Relaxed structures: P212121 As2O5(101) on R-3c Al2O3(0001)

1 cell of As2O5(101) on 4 of Al2O3(0001), with [010] along [10-10]; the film is strained by −3.0% and −3.3% in the plane and +2.5% along its normal. The learned potential PET-MAD placed the film on the substrate, for up to three pairs of terminations. DFT then relaxed up to 6 Å on each side of the interface, with the rest of the substrate held and the rest of the film rigid, and the same atoms of each slab alone.

The strained slab of P212121 As2O5(101) alone (40 As and 100 O atoms), relaxed in r2SCAN+rVV10:
140
Lattice="0 8.2256 0 -9.4981 0 0 0 0 34.56" pbc="T T F"
As -2.013 1.105 6.753
O -3.728 0.791 7.127
O -1.225 5.336 7.231
O -5.609 3.518 7.252
O -3.476 6.577 7.815
O -1.218 8.143 7.812
O -1.826 2.513 7.863
O -6.009 0.734 7.997
O -5.804 6.555 8.099
O -8.455 4.432 8.232
As -1.771 6.507 8.171
As -4.596 7.884 8.175
O -8.421 5.878 8.268
As -5.864 2.438 8.402
O -7.34 2.396 9.287
As -7.013 6.283 9.26
As -1.7 2.688 9.546
O -4.582 2.428 9.586
O -2.234 4.256 9.849
O -4.235 8.019 9.846
As -8.258 3.781 9.947
O -1.584 6.688 9.883
O -0.086 2.52 10.012
O -6.697 4.819 10.026
O -7.296 7.56 10.3
O -2.406 1.452 10.433
O -9.239 5.106 10.626
As -4.194 1.265 10.897
As -1.433 5.348 11.115
O -5.851 1.04 11.523
O -7.716 3.413 11.641
O -3.172 5.656 11.62
O -5.444 6.626 11.926
O -4.086 2.744 11.968
As -6.746 7.842 12.125
O -3.429 0.256 12.244
O -8.251 0.641 12.181
O -1.4 3.964 12.268
O -0.935 6.623 12.332
As -3.875 6.869 12.534
O -7.689 6.371 12.631
As -8.131 2.249 12.737
As -9.165 6.359 13.439
O -0.079 2.283 13.585
As -3.92 2.754 13.639
O -6.839 2.468 13.812
O -6.334 8.076 13.873
As -1.04 3.733 14.022
O -4.417 4.337 14.001
O -9.029 4.756 13.991
O -2.335 2.488 14.194
O -3.729 6.822 14.206
O -4.579 1.565 14.626
O -1.962 5.141 14.592
O -0.009 7.528 14.581
As -6.325 1.21 15.029
As -3.587 5.339 15.315
O -7.984 1.013 15.651
O -0.521 3.437 15.785
O -5.309 5.615 15.819
O -7.567 6.638 16.076
O -6.239 2.705 16.156
As -8.866 7.844 16.31
O -5.572 0.214 16.373
O -0.855 0.644 16.386
O -3.478 3.966 16.438
O -3.032 6.626 16.5
As -6.011 6.842 16.718
O -0.308 6.371 16.819
As -0.75 2.249 16.924
As -1.784 6.359 17.626
O -2.196 2.283 17.773
As -6.037 2.754 17.827
O -8.956 2.468 18
O -8.451 8.076 18.061
As -3.157 3.733 18.209
O -6.534 4.337 18.188
O -1.648 4.756 18.178
O -4.452 2.488 18.382
O -5.846 6.822 18.394
O -6.695 1.565 18.813
O -4.079 5.141 18.78
O -2.126 7.528 18.768
As -8.441 1.21 19.217
As -5.704 5.339 19.502
O -0.603 1.013 19.839
O -2.638 3.437 19.972
O -7.426 5.615 20.006
O -8.355 2.705 20.343
O -0.186 6.638 20.263
As -1.485 7.844 20.497
O -7.689 0.214 20.561
O -2.972 0.644 20.574
O -5.595 3.966 20.625
O -5.149 6.626 20.688
As -8.128 6.842 20.905
O -2.425 6.371 21.006
As -2.867 2.249 21.111
As -3.9 6.359 21.814
O -4.313 2.283 21.96
As -8.153 2.754 22.015
O -1.536 2.475 22.131
O -1.072 8.065 22.238
O -8.612 4.359 22.3
As -5.281 3.728 22.421
O -3.784 4.758 22.38
O -6.58 2.492 22.556
O -7.987 6.857 22.577
O -8.817 1.544 22.959
O -6.204 5.159 22.96
O -4.258 7.46 23.037
As -1.047 1.217 23.359
As -7.823 5.356 23.636
O -2.691 0.98 23.98
O -0.089 5.566 24.099
O -4.861 3.466 24.204
O -1.026 2.7 24.487
O -2.33 6.59 24.616
O -0.197 0.152 24.651
O -7.877 3.841 24.673
As -3.611 7.884 24.747
O -5.021 0.76 24.918
O -7.357 6.507 24.932
As -0.705 6.818 25.013
As -4.825 2.38 25.492
O -4.553 6.541 25.506
As -1.147 2.494 26.162
As -6.139 6.411 26.197
As -7.556 3.568 26.326
O -6.404 2.261 26.351
O -3.543 2.788 26.43
O -2.99 0.264 26.522
O -6.098 4.686 26.466
O -8.95 2.298 26.616
O -1.699 0.757 26.696
O -0.403 6.585 26.672
O -1.417 4.112 26.754
O -6.514 7.378 27.418
O -8.304 4.585 27.559
As -0.455 5.198 27.819
